Relaxed structures from a DFT study of these cases:
- (1,3-cyclohexadiene)(p-cymene)ruthenium adsorbed on a full inhibitor layer of acetylacetone (enol) (bound by Hacac + NH2* → C5H7O2* + NH3; 3.4 per nm²) on amorphous Si3N4 with 4.3 NH2 and 4.3 NH per nm²
- the reaction N-H* + Ru(cymene)(chd) → N-Ru(cymene)(chd·H)* (Ru(cymene)(chd) = (1,3-cyclohexadiene)(p-cymene)ruthenium) at a full inhibitor layer of acetylacetone (enol) (bound by Hacac + NH2* → C5H7O2* + NH3; 3.4 per nm²) on amorphous Si3N4 with 4.3 NH2 and 4.3 NH per nm²
- the reaction [C5H7O2]* + Ru(cymene)(chd) → [C5H7O2]Ru(cymene)* + chd (Ru(cymene)(chd) = (1,3-cyclohexadiene)(p-cymene)ruthenium) at a full inhibitor layer of acetylacetone (enol) (bound by Hacac + NH2* → C5H7O2* + NH3; 3.4 per nm²) on amorphous Si3N4 with 4.3 NH2 and 4.3 NH per nm²
- (1,3-cyclohexadiene)(p-cymene)ruthenium adsorbed on a full inhibitor layer of acetylacetone (enol) (bound by Hacac + NH2* → C5H7O2* + NH3; 3.4 per nm²), less one molecule per cell, on amorphous Si3N4 with 4.3 NH2 and 4.3 NH per nm²
- the reaction [C5H7O2]* + Ru(cymene)(chd) → [C5H7O2]Ru(cymene)* + chd (Ru(cymene)(chd) = (1,3-cyclohexadiene)(p-cymene)ruthenium) at a full inhibitor layer of acetylacetone (enol) (bound by Hacac + NH2* → C5H7O2* + NH3; 3.4 per nm²), less one molecule per cell, on amorphous Si3N4 with 4.3 NH2 and 4.3 NH per nm²
- the reaction N-H* + Ru(cymene)(chd) → N-Ru(cymene)(chd·H)* (Ru(cymene)(chd) = (1,3-cyclohexadiene)(p-cymene)ruthenium) at a full inhibitor layer of acetylacetone (enol) (bound by Hacac + NH2* → C5H7O2* + NH3; 3.4 per nm²), less one molecule per cell, on amorphous Si3N4 with 4.3 NH2 and 4.3 NH per nm²

They can include metastable forms and reference structures, such as a clean host or a free molecule. Learned potentials proposed many of the starting structures, and made any amorphous part.

A slab (C36H70N42O8RuSi31), relaxed in r2SCAN+rVV10 with the first 39 atoms held:
188
Lattice="10.7284 0 0 0.5929 10.8538 0 0 0 32.5" pbc="T T F"
H 2.188 4.547 6
H 5.754 2.33 6.18
H 10.494 4.261 6.169
H 3.997 7.335 6.398
H 6.981 8.052 6.418
H 3.483 2.948 6.589
H 6.258 10.457 6.727
H 5.228 4.859 6.786
Si 1.007 4.577 6.898
H 1.956 8.568 7.009
H 10.335 1.802 7.179
N 3.734 6.919 7.282
Si 5.192 1.868 7.478
N 3.711 2.662 7.536
N 8.811 6.255 7.483
H 2.967 10.382 7.474
N 5.474 0.144 7.553
H 8.732 0.884 7.606
H 11.187 8.916 7.608
N 0.959 6.191 7.706
Si 7.428 7.49 7.714
N 8.138 0.096 7.828
Si 4.791 5.75 7.882
Si 2.231 7.385 7.867
N 10.335 8.554 8.019
N 1.193 3.546 8.275
Si 10.277 6.88 8.401
N 3.258 10.443 8.433
Si 10.619 2.415 8.501
N 6.178 6.616 8.522
Si 6.697 0.455 8.707
N 6.376 2.136 8.839
Si 2.889 3.427 8.774
Si 9.291 9.658 8.783
Si 8.696 4.95 8.914
N 7.897 8.588 8.904
N 9.094 3.269 8.985
N 3.942 4.813 9.137
N 2.371 7.853 9.543
Si 2.266 0.798 9.611
N 0.545 1.135 9.552
Si 3.489 9.264 9.635
Si 7.497 3.026 9.838
N 9.793 5.968 9.788
N 7.275 4.738 9.897
N 3.072 2.272 10.002
N 4.988 8.638 10.017
Si 6.646 8.919 10.044
Si 6.426 6.2 10.215
N 7.116 10.531 10.348
N 9.661 10.513 10.313
Si 3.928 5.102 10.824
N 3.434 10.571 10.8
Si 10.546 0.253 10.892
Si 1.963 7.079 11.111
N 7.053 7.584 11.088
N 5.014 6.293 11.244
N 2.311 5.346 11.324
N 7.778 2.434 11.448
Si 10.021 5.756 11.453
Si 8.444 10.344 11.512
Si 3.669 2.455 11.615
N 4.657 3.797 11.597
Si 4.705 7.956 11.633
N 0.981 9.678 11.629
N 11.104 7.057 11.745
N 10.507 4.11 11.783
N 3.039 7.992 12.144
N 4.758 1.272 12.196
N 10.509 1.358 12.25
Si 9.435 2.759 12.287
Si 1.413 4.231 12.34
Si 4.398 10.703 12.251
Si 10.652 8.571 12.438
N 8.968 8.863 12.37
Si 6.458 1.72 12.52
H 5.091 4.067 12.47
N 8.723 6.034 12.54
Si 7.926 7.52 12.524
N 2.228 2.713 12.588
N 5.298 9.284 12.595
N 7.431 0.393 12.916
Si 2.159 9.352 12.872
Si 1.286 1.375 13.197
H 8.535 5.3 13.217
N 2.96 10.836 13.299
H 5.316 9.087 13.599
O 6.231 2.856 13.722
H 7.746 10.658 13.693
H 3.638 6.001 13.781
N 9.053 3.186 13.885
O 1.16 4.856 13.89
O 6.975 7.591 13.906
N 0.876 8.788 13.886
H 3.745 4.274 14.199
H 9.741 3.713 14.422
H 6.241 5.217 14.415
H 8.66 2.471 14.482
C 3.433 5.259 14.557
H 0.99 8.119 14.636
O 0.808 1.629 14.769
H 9.491 0.091 14.884
C 1.983 5.214 14.871
O 5.643 0.261 15.026
C 6.347 3.167 15.003
O 4.372 8.154 15.017
H 9.25 8.606 15.002
H 3.479 1.807 15.119
H 9.272 6.847 15.071
C 6.599 4.614 15.248
C 7.335 7.73 15.19
H 7.677 4.777 15.353
H 4.01 5.516 15.439
C 8.789 7.738 15.479
C 1.555 1.221 15.825
C 9.393 0.173 15.969
C 5.899 0.906 16.046
C 2.843 1.938 15.999
O 9.981 4.856 16.044
C 6.245 2.305 16.054
H 2.641 3.007 16.114
C 1.527 5.521 16.117
C 4.981 8.006 16.077
H 9.331 1.237 16.206
H 6.127 4.946 16.17
C 6.416 7.856 16.186
H 9.082 10.515 16.295
H 8.992 7.799 16.545
C 10.906 5.417 16.635
C 1.128 0.256 16.664
C 11.176 10.402 16.65
H 2.275 5.888 16.808
H 3.378 1.585 16.878
H 6.364 2.769 17.025
H 6.826 7.868 17.188
H 3.193 8.312 17.233
O 11.064 9.34 17.259
C 5.795 0.24 17.399
C 4.213 7.957 17.38
H 7.049 10.226 17.425
H 2.403 10.797 17.447
H 5.372 10.714 17.525
H 4.181 6.921 17.734
H 0.184 2.371 17.777
H 8.479 2.782 17.852
H 10.865 7.134 17.905
C 10.691 6.056 17.983
H 6.047 0.902 18.225
H 7.225 5.243 18.184
H 4.711 8.529 18.165
H 9.682 5.86 18.338
C 10.468 2.785 18.674
C 9.081 3.018 18.723
H 0.68 5.668 18.71
H 8.995 10.541 18.793
H 5.687 5.428 19.05
H 2.222 1.832 19.174
H 6.499 3.086 19.219
C 6.753 5.214 19.168
H 2.565 3.555 19.341
H 11.272 10.029 19.653
C 2.018 2.714 19.782
C 0.546 2.995 19.823
C 6.966 3.856 19.847
H 7.192 6.014 19.772
C 8.441 3.536 19.887
C 9.17 10.713 19.853
C 10.505 10.443 20.299
H 6.514 0.089 20.381
Ru 9.57 1.695 20.423
H 7.743 9.343 20.715
H 2.414 2.544 20.784
C 7.989 10.414 20.756
C 10.662 3.558 20.977
C 9.269 3.811 21.005
H 5.209 3.923 21.101
C 6.289 3.812 21.211
C 10.184 0.045 21.618
H 6.494 2.866 21.717
H 0.526 3.73 21.868
H 8.826 4.165 21.927
H 6.634 4.627 21.852
H 0.453 0.004 22.043
C 8.298 10.849 22.194
C 9.062 0.672 22.255
H 6.939 0.682 22.564
H 8.284 9.986 22.874
H 9.27 1.194 23.187

A slab (C36H70N42O8RuSi31), relaxed in r2SCAN+rVV10 with the first 39 atoms held:
188
Lattice="10.7284 0 0 0.5929 10.8538 0 0 0 32.5" pbc="T T F"
H 2.188 4.547 6
H 5.754 2.33 6.18
H 10.494 4.261 6.169
H 3.997 7.335 6.398
H 6.981 8.052 6.418
H 3.483 2.948 6.589
H 6.258 10.457 6.727
H 5.228 4.859 6.786
Si 1.007 4.577 6.898
H 1.956 8.568 7.009
H 10.335 1.802 7.179
N 3.734 6.919 7.282
Si 5.192 1.868 7.478
N 3.711 2.662 7.536
N 8.811 6.255 7.483
H 2.967 10.382 7.474
N 5.474 0.144 7.553
H 8.732 0.884 7.606
H 11.187 8.916 7.608
N 0.959 6.191 7.706
Si 7.428 7.49 7.714
N 8.138 0.096 7.828
Si 4.791 5.75 7.882
Si 2.231 7.385 7.867
N 10.335 8.554 8.019
N 1.193 3.546 8.275
Si 10.277 6.88 8.401
N 3.258 10.443 8.433
Si 10.619 2.415 8.501
N 6.178 6.616 8.522
Si 6.697 0.455 8.707
N 6.376 2.136 8.839
Si 2.889 3.427 8.774
Si 9.291 9.658 8.783
Si 8.696 4.95 8.914
N 7.897 8.588 8.904
N 9.094 3.269 8.985
N 3.942 4.813 9.137
N 2.371 7.853 9.543
Si 2.265 0.798 9.611
N 0.545 1.134 9.552
Si 3.489 9.263 9.634
Si 7.497 3.025 9.837
N 9.793 5.967 9.788
N 7.276 4.738 9.897
N 3.071 2.272 10.003
N 4.988 8.638 10.015
Si 6.646 8.919 10.043
Si 6.427 6.2 10.215
N 7.115 10.531 10.348
N 9.661 10.513 10.315
Si 3.928 5.102 10.824
N 3.434 10.571 10.798
Si 10.546 0.252 10.893
Si 1.963 7.079 11.112
N 7.054 7.584 11.088
N 5.015 6.293 11.244
N 2.311 5.346 11.326
N 7.78 2.432 11.446
Si 10.021 5.756 11.453
Si 8.443 10.344 11.514
Si 3.667 2.455 11.617
N 4.656 3.797 11.596
Si 4.705 7.956 11.632
N 0.981 9.677 11.629
N 11.103 7.057 11.744
N 10.507 4.11 11.785
N 3.04 7.992 12.143
N 4.757 1.273 12.199
Si 4.398 10.703 12.247
N 10.51 1.357 12.251
Si 9.436 2.758 12.288
Si 1.413 4.232 12.344
Si 10.652 8.571 12.438
N 8.968 8.864 12.373
Si 6.459 1.724 12.519
H 5.092 4.065 12.468
N 8.723 6.036 12.541
Si 7.925 7.521 12.525
N 2.227 2.714 12.589
N 5.301 9.286 12.59
N 7.426 0.393 12.917
Si 2.16 9.351 12.873
Si 1.287 1.374 13.199
H 8.532 5.298 13.212
N 2.961 10.835 13.296
H 5.315 9.084 13.592
O 6.232 2.86 13.714
H 7.75 10.66 13.698
H 3.631 5.992 13.793
N 9.053 3.184 13.886
O 1.157 4.853 13.895
O 6.969 7.596 13.903
N 0.877 8.787 13.885
H 3.745 4.265 14.212
H 9.741 3.708 14.425
H 6.197 5.245 14.367
H 8.651 2.475 14.482
C 3.428 5.25 14.57
H 0.987 8.123 14.641
O 0.82 1.624 14.774
H 9.499 0.083 14.879
C 1.979 5.198 14.883
C 6.335 3.205 14.989
O 4.36 8.157 14.985
H 9.249 8.564 15.019
O 5.713 0.267 15.111
H 3.499 1.757 15.095
H 9.24 6.804 15.09
C 6.583 4.657 15.199
C 7.318 7.721 15.191
H 7.662 4.823 15.269
H 4.003 5.51 15.452
C 8.769 7.704 15.493
C 1.574 1.187 15.817
C 9.404 0.136 15.966
C 2.878 1.877 15.987
O 9.977 4.83 16.047
C 6.003 0.948 16.095
C 6.252 2.369 16.058
H 2.704 2.947 16.137
H 6.138 5.003 16.129
C 1.524 5.49 16.133
C 4.958 8.037 16.055
H 9.332 1.193 16.232
C 6.389 7.857 16.177
H 9.099 10.461 16.279
C 1.145 0.213 16.644
C 10.902 5.379 16.649
H 8.965 7.762 16.56
C 11.195 10.357 16.622
H 3.42 1.482 16.843
H 2.274 5.847 16.829
H 6.37 2.858 17.017
H 6.79 7.86 17.184
H 3.131 8.265 17.162
O 11.097 9.273 17.194
C 4.188 8.085 17.354
H 6.674 10.107 17.405
H 2.428 10.733 17.411
C 6.084 0.337 17.473
H 0.155 2.381 17.713
H 8.45 2.871 17.758
H 4.315 7.145 17.901
H 6.979 0.681 17.998
C 10.683 5.994 18.008
H 10.869 7.071 17.954
H 4.585 8.871 18.004
H 5.225 0.663 18.07
H 7.102 5.08 18.277
H 9.668 5.801 18.35
C 10.416 2.692 18.639
C 9.032 2.973 18.667
H 0.66 5.581 18.733
H 9.193 10.028 18.772
H 2.199 1.835 19.014
H 5.556 5.146 19.148
H 6.459 2.836 19.182
C 6.631 4.972 19.256
H 2.508 3.503 19.503
H 0.843 9.926 19.65
C 1.96 2.591 19.764
C 0.484 2.846 19.803
C 9.426 10.336 19.785
C 8.385 3.324 19.876
C 6.895 3.584 19.855
H 7.036 5.75 19.908
Ru 9.518 1.448 20.248
H 6.921 0.319 20.302
C 10.758 10.269 20.28
C 7.907 0.083 20.701
H 2.328 2.248 20.732
C 10.566 3.237 21.003
H 5.133 3.499 21.096
C 9.172 3.476 21.056
C 6.216 3.435 21.21
C 10.917 10.821 21.592
H 6.462 2.476 21.669
H 0.621 0.116 21.926
H 0.417 3.293 21.918
H 6.516 4.232 21.895
H 8.71 3.738 21.997
C 8.502 10.513 22.159
H 8.021 9.531 22.263
H 7.301 0.359 22.738
C 9.937 10.478 22.696
H 10.175 9.491 23.116
H 9.466 0.34 23.512

A slab (C20H48N42O8Si31), relaxed in r2SCAN+rVV10 with the first 39 atoms held:
149
Lattice="10.7284 0 0 0.5929 10.8538 0 0 0 27.5" pbc="T T F"
H 2.188 4.547 6
H 5.754 2.33 6.18
H 10.494 4.261 6.169
H 3.997 7.335 6.398
H 6.981 8.052 6.417
H 3.483 2.948 6.589
H 6.258 10.457 6.727
H 5.228 4.859 6.786
Si 1.007 4.577 6.898
H 1.956 8.568 7.009
H 10.335 1.802 7.178
N 3.734 6.919 7.282
Si 5.192 1.868 7.478
N 3.711 2.662 7.536
N 8.811 6.255 7.483
H 2.967 10.382 7.474
N 5.474 0.144 7.553
H 8.732 0.884 7.605
H 11.187 8.916 7.608
N 0.959 6.191 7.706
Si 7.428 7.49 7.714
N 8.138 0.096 7.828
Si 4.791 5.75 7.882
Si 2.231 7.385 7.867
N 10.335 8.554 8.019
N 1.193 3.546 8.275
Si 10.277 6.88 8.401
N 3.258 10.443 8.433
Si 10.619 2.415 8.501
N 6.178 6.616 8.522
Si 6.697 0.455 8.707
N 6.376 2.136 8.839
Si 2.889 3.427 8.774
Si 9.291 9.658 8.783
Si 8.696 4.95 8.914
N 7.897 8.588 8.904
N 9.094 3.269 8.985
N 3.942 4.813 9.137
N 2.371 7.853 9.543
N 0.545 1.133 9.549
Si 2.266 0.798 9.612
Si 3.489 9.265 9.636
Si 7.496 3.026 9.837
N 9.793 5.968 9.787
N 7.275 4.739 9.896
N 3.07 2.273 10.004
N 4.988 8.639 10.017
Si 6.647 8.92 10.044
Si 6.427 6.2 10.215
N 7.116 10.532 10.348
N 9.662 10.514 10.313
Si 3.93 5.1 10.824
N 3.432 10.571 10.802
Si 10.547 0.252 10.891
Si 1.964 7.078 11.111
N 7.052 7.585 11.089
N 5.015 6.292 11.245
N 2.313 5.344 11.324
N 7.776 2.434 11.447
Si 10.023 5.755 11.45
Si 8.445 10.346 11.512
Si 3.667 2.453 11.618
N 4.658 3.794 11.598
Si 4.707 7.956 11.632
N 0.983 9.677 11.627
N 11.105 7.055 11.745
N 10.51 4.108 11.779
N 3.041 7.991 12.144
N 4.759 1.271 12.194
N 10.511 1.357 12.248
Si 9.436 2.758 12.282
Si 1.414 4.228 12.338
Si 4.4 10.702 12.254
Si 10.654 8.571 12.435
N 8.971 8.864 12.369
Si 6.456 1.722 12.525
H 5.087 4.065 12.472
N 8.724 6.032 12.536
Si 7.93 7.519 12.522
N 2.228 2.712 12.594
N 5.299 9.282 12.596
N 7.43 0.394 12.916
Si 2.16 9.353 12.871
Si 1.284 1.372 13.204
H 8.535 5.295 13.21
N 2.961 10.835 13.303
H 5.319 9.084 13.6
O 6.219 2.856 13.731
H 7.753 10.659 13.696
H 3.622 6.04 13.769
N 9.05 3.191 13.876
O 1.159 4.853 13.889
O 6.99 7.594 13.91
N 0.878 8.786 13.885
H 3.752 4.315 14.189
H 9.75 3.696 14.418
H 6.252 5.215 14.429
H 8.653 2.475 14.47
C 3.428 5.297 14.547
H 0.995 8.113 14.631
O 0.78 1.619 14.765
H 9.506 0.101 14.873
C 1.979 5.23 14.864
O 5.63 0.275 15.026
C 6.369 3.164 15.011
O 4.405 8.174 15.037
H 9.306 8.538 14.99
H 9.274 6.778 15.068
H 3.447 1.732 15.167
C 7.364 7.719 15.191
C 6.622 4.611 15.258
H 7.699 4.778 15.353
H 4.004 5.561 15.427
C 8.821 7.686 15.473
C 9.328 0.174 15.948
C 1.491 1.252 15.861
C 5.904 0.91 16.047
C 2.797 1.942 16.021
C 6.29 2.298 16.06
H 2.629 3.022 16.062
O 10.006 4.759 16.066
C 1.523 5.528 16.112
C 5.018 8.013 16.092
H 9.202 1.233 16.182
H 6.157 4.94 16.186
C 6.453 7.857 16.192
H 9.021 10.474 16.21
H 9.029 7.751 16.538
C 10.918 5.346 16.648
C 1.03 0.338 16.739
C 11.087 10.465 16.718
H 2.265 5.912 16.8
H 3.301 1.629 16.934
H 6.46 2.75 17.03
H 6.869 7.862 17.192
H 3.233 8.3 17.254
C 5.781 0.237 17.396
C 4.255 7.95 17.397
O 10.96 9.438 17.384
H 7.068 10.249 17.441
H 5.368 10.675 17.482
H 1.69 0.067 17.556
H 4.233 6.911 17.747
C 10.7 5.923 18.026
H 10.886 7.002 18.013
H 5.976 0.907 18.232
H 4.75 8.524 18.182
H 9.683 5.722 18.357
H 0.68 5.487 18.735

A slab (C30H62N42O8RuSi31), relaxed in r2SCAN+rVV10 with the first 39 atoms held:
174
Lattice="10.7284 0 0 0.5929 10.8538 0 0 0 32.5" pbc="T T F"
H 2.188 4.547 6
H 5.754 2.33 6.18
H 10.494 4.261 6.169
H 3.997 7.335 6.398
H 6.981 8.052 6.418
H 3.483 2.948 6.589
H 6.258 10.457 6.727
H 5.228 4.859 6.786
Si 1.007 4.577 6.898
H 1.956 8.568 7.009
H 10.335 1.802 7.179
N 3.734 6.919 7.282
Si 5.192 1.868 7.478
N 3.711 2.662 7.536
N 8.811 6.255 7.483
H 2.967 10.382 7.474
N 5.474 0.144 7.553
H 8.732 0.884 7.606
H 11.187 8.916 7.608
N 0.959 6.191 7.706
Si 7.428 7.49 7.714
N 8.138 0.096 7.828
Si 4.791 5.75 7.882
Si 2.231 7.385 7.867
N 10.335 8.554 8.019
N 1.193 3.546 8.275
Si 10.277 6.88 8.401
N 3.258 10.443 8.433
Si 10.619 2.415 8.501
N 6.178 6.616 8.522
Si 6.697 0.455 8.707
N 6.376 2.136 8.839
Si 2.889 3.427 8.774
Si 9.291 9.658 8.783
Si 8.696 4.95 8.914
N 7.897 8.588 8.904
N 9.094 3.269 8.985
N 3.942 4.813 9.137
N 2.371 7.853 9.543
N 0.544 1.131 9.547
Si 2.265 0.798 9.612
Si 3.49 9.264 9.636
Si 7.496 3.024 9.839
N 9.794 5.968 9.786
N 7.277 4.738 9.899
N 3.067 2.273 10.003
N 4.989 8.639 10.017
Si 6.648 8.92 10.045
Si 6.428 6.2 10.215
N 7.117 10.531 10.348
N 9.659 10.512 10.316
Si 3.933 5.101 10.824
N 3.431 10.57 10.804
Si 10.544 0.253 10.889
Si 1.967 7.077 11.109
N 7.053 7.585 11.091
N 5.017 6.293 11.245
N 2.317 5.346 11.327
N 7.779 2.426 11.445
Si 10.027 5.755 11.449
Si 8.44 10.35 11.518
Si 3.675 2.454 11.613
N 4.663 3.795 11.591
Si 4.71 7.956 11.633
N 0.979 9.681 11.631
N 11.108 7.056 11.741
N 10.517 4.109 11.773
N 3.043 7.991 12.143
N 4.76 1.27 12.187
N 10.515 1.36 12.242
Si 9.435 2.758 12.272
Si 1.417 4.23 12.335
Si 4.402 10.705 12.254
Si 10.654 8.569 12.432
N 8.97 8.864 12.374
Si 6.454 1.729 12.538
H 5.117 4.054 12.456
N 8.734 6.034 12.54
Si 7.933 7.516 12.523
N 2.236 2.715 12.593
N 5.303 9.285 12.592
N 7.42 0.392 12.924
Si 2.161 9.351 12.865
Si 1.292 1.375 13.191
H 8.519 5.279 13.187
N 2.958 10.833 13.306
H 5.339 9.095 13.596
O 6.208 2.865 13.727
H 7.729 10.654 13.698
N 9.039 3.225 13.85
O 1.166 4.844 13.899
H 3.574 6.067 13.854
O 6.992 7.585 13.913
N 0.884 8.769 13.884
H 3.801 4.324 14.103
H 9.741 3.733 14.383
H 8.611 2.548 14.466
H 6.207 5.221 14.464
C 3.437 5.247 14.564
H 1.021 8.044 14.577
O 0.737 1.658 14.728
C 2.002 5.086 14.903
H 9.818 0.084 15.034
O 5.574 0.29 15.033
C 6.386 3.166 15.019
O 4.387 8.136 14.994
H 9.333 8.423 14.988
H 9.222 6.672 15.165
C 7.348 7.701 15.198
C 6.629 4.615 15.266
H 7.705 4.802 15.308
H 3.081 2.66 15.434
H 3.294 0.924 15.532
H 4.027 5.451 15.452
C 8.801 7.621 15.507
H 8.384 0.912 15.681
C 9.215 0.242 15.921
C 1.316 1.561 15.932
C 6 0.887 16.04
C 2.784 1.775 15.998
O 9.984 4.697 16.047
C 6.366 2.283 16.053
C 4.988 7.985 16.056
H 6.205 4.929 16.218
C 1.579 5.165 16.198
C 6.422 7.852 16.185
H 9.348 10.157 16.255
H 8.978 7.727 16.577
C 10.986 4.915 16.726
H 2.356 5.367 16.925
C 0.566 1.267 17.033
H 3.128 1.87 17.028
H 6.598 2.713 17.021
C 9.956 0.766 17.089
H 3.133 7.989 17.128
H 6.825 7.88 17.191
C 6.07 0.178 17.346
C 4.197 7.927 17.349
H 7.675 10.367 17.348
H 5.89 10.271 17.392
H 4.415 7.004 17.896
H 1.062 1.358 17.992
H 4.474 8.756 18.007
O 9.423 0.659 18.236
H 5.998 0.88 18.188
C 10.881 4.915 18.235
H 9.838 4.831 18.534
H 0.706 4.061 18.639
H 0.6 5.817 18.659
H 10.971 8.19 19.014
Ru 8.368 10.507 18.999
H 8.603 7.494 19.253
H 1.127 10.519 19.448
H 6.303 8.47 19.498
C 8.456 8.439 19.766
H 2.292 9.222 19.777
C 7.156 8.976 19.939
H 4.931 10.488 19.899
C 10.963 8.625 20.023
C 1.345 9.668 20.092
C 9.572 9.179 20.237
C 6.93 10.2 20.641
C 5.533 10.726 20.779
H 4.938 0.956 20.909
H 1.484 7.06 20.87
H 10.479 6.71 20.959
C 0.498 7.501 21.033
C 9.331 10.398 20.958
H 1.483 10.031 21.114
C 7.438 0.023 21.227
H 9.589 0.139 21.267
H 5.033 10.282 21.645
H 7.289 0.931 21.8
H 0.469 7.896 22.052

A slab (C31H65N43O6RuSi31), relaxed in r2SCAN+rVV10 with the first 39 atoms held:
177
Lattice="10.7284 0 0 0.5929 10.8538 0 0 0 30" pbc="T T F"
H 2.188 4.547 6
H 5.754 2.33 6.18
H 10.494 4.261 6.169
H 3.997 7.335 6.398
H 6.981 8.052 6.418
H 3.483 2.948 6.589
H 6.258 10.457 6.727
H 5.228 4.859 6.786
Si 1.007 4.577 6.898
H 1.956 8.568 7.009
H 10.335 1.802 7.178
N 3.734 6.919 7.282
Si 5.192 1.868 7.478
N 3.711 2.662 7.536
N 8.811 6.255 7.483
H 2.967 10.382 7.474
N 5.474 0.144 7.553
H 8.732 0.884 7.606
H 11.187 8.916 7.608
N 0.959 6.191 7.706
Si 7.428 7.49 7.714
N 8.138 0.096 7.828
Si 4.791 5.75 7.882
Si 2.231 7.385 7.867
N 10.335 8.554 8.019
N 1.193 3.546 8.275
Si 10.277 6.88 8.401
N 3.258 10.443 8.433
Si 10.619 2.415 8.501
N 6.178 6.616 8.522
Si 6.697 0.455 8.707
N 6.376 2.136 8.839
Si 2.889 3.427 8.774
Si 9.291 9.658 8.783
Si 8.696 4.95 8.914
N 7.897 8.588 8.904
N 9.094 3.269 8.985
N 3.942 4.813 9.137
N 2.371 7.853 9.543
N 0.548 1.14 9.55
Si 2.266 0.796 9.613
Si 3.49 9.26 9.631
Si 7.499 3.025 9.845
N 9.784 5.975 9.791
N 7.274 4.738 9.893
N 3.068 2.27 10.008
N 4.984 8.626 10.011
Si 6.642 8.921 10.037
Si 6.425 6.196 10.217
N 7.104 10.533 10.335
N 9.649 10.546 10.298
Si 3.936 5.088 10.83
N 3.432 10.56 10.802
Si 10.532 0.271 10.881
Si 1.97 7.074 11.106
N 7.041 7.586 11.095
N 2.316 5.344 11.318
N 5.016 6.285 11.253
Si 10.02 5.764 11.449
N 7.792 2.454 11.462
Si 8.433 10.358 11.497
Si 3.663 2.448 11.628
N 4.647 3.787 11.606
Si 4.718 7.949 11.631
N 0.978 9.687 11.59
N 0.386 7.056 11.743
N 10.504 4.122 11.799
N 3.045 7.995 12.143
N 4.739 1.264 12.234
N 10.498 1.365 12.249
Si 9.427 2.771 12.299
Si 1.419 4.238 12.335
N 8.982 8.874 12.308
Si 4.384 10.704 12.254
Si 10.65 8.582 12.405
H 5.127 3.98 12.484
N 8.704 6.029 12.531
Si 7.954 7.537 12.507
Si 6.46 1.751 12.552
N 2.218 2.718 12.603
N 5.27 9.281 12.599
Si 2.143 9.366 12.833
N 7.389 0.369 12.894
Si 1.273 1.379 13.197
N 2.94 10.837 13.3
H 8.911 5.631 13.443
H 5.739 9.278 13.502
H 7.775 10.639 13.699
N 6.206 2.852 13.838
H 3.667 6.056 13.806
N 9.068 3.135 13.944
O 1.184 4.909 13.862
O 7.167 7.821 13.944
N 0.866 8.804 13.857
H 6.243 5.373 14.036
H 7.075 3.24 14.2
H 9.683 3.822 14.373
H 3.748 4.413 14.441
H 9.021 2.327 14.552
H 5.615 2.499 14.581
H 0.985 8.087 14.562
O 0.73 1.636 14.74
C 3.392 5.424 14.658
C 1.916 5.448 14.821
H 9.596 0.191 14.921
C 6.622 5.739 14.992
C 6.643 7.218 15.006
H 7.641 5.361 15.11
O 6.344 10.168 15.22
O 9.77 5.751 15.336
H 3.356 1.133 15.388
H 3.886 5.809 15.547
H 8.146 0.769 15.801
H 2.884 2.778 15.833
H 6.014 5.341 15.8
C 9.059 0.17 15.864
C 1.3 1.365 15.931
C 1.323 6.037 15.901
H 9.322 9.994 16.039
C 2.74 1.719 16.077
C 10.628 6.214 16.094
C 6.185 7.952 16.058
C 6.193 9.396 16.174
H 6.906 3.277 16.579
H 1.982 6.459 16.65
H 5.843 7.388 16.916
C 9.885 0.601 17.039
C 0.559 0.916 16.972
H 3.077 1.543 17.096
H 8.899 3.963 17.098
H 5.331 2.8 17.219
H 10.672 8.041 17.223
C 10.219 7.046 17.282
H 9.135 7.134 17.321
H 6.736 1.73 17.404
C 6.409 2.77 17.408
H 4.976 0.081 17.524
C 6.035 9.952 17.566
H 0.549 3.784 17.672
H 1.055 0.87 17.936
H 6.886 5.48 18.011
H 7.036 10.078 17.998
C 9.183 3.664 18.1
O 9.32 0.575 18.163
H 10.58 6.586 18.206
H 5.472 9.288 18.222
C 10.531 3.571 18.434
H 5.24 5 18.48
C 6.744 3.443 18.738
C 6.3 4.911 18.738
C 8.216 3.352 19.064
H 2.328 3.02 19.203
H 1.248 8.781 19.156
H 6.197 2.922 19.531
C 0.249 3.227 19.714
H 6.455 5.368 19.717
H 9.747 8.531 19.663
H 2.439 10.757 20.034
Ru 9.989 0.948 20.092
C 1.71 3.32 20.053
C 1.062 9.037 20.204
H 1.995 4.345 20.316
C 8.619 3.016 20.359
C 1.459 10.485 20.432
C 10.305 8.845 20.549
C 9.999 2.974 20.731
H 1.698 8.368 20.799
H 1.969 2.681 20.897
C 9.716 10.151 21.048
H 7.863 2.882 21.126
H 8.629 10.158 21.14
H 10.169 8.048 21.293
C 0.484 0.297 21.653
H 10.28 3.05 21.779
C 9.844 0.111 21.996
H 1.133 0.953 22.224
H 9.387 0.627 22.834
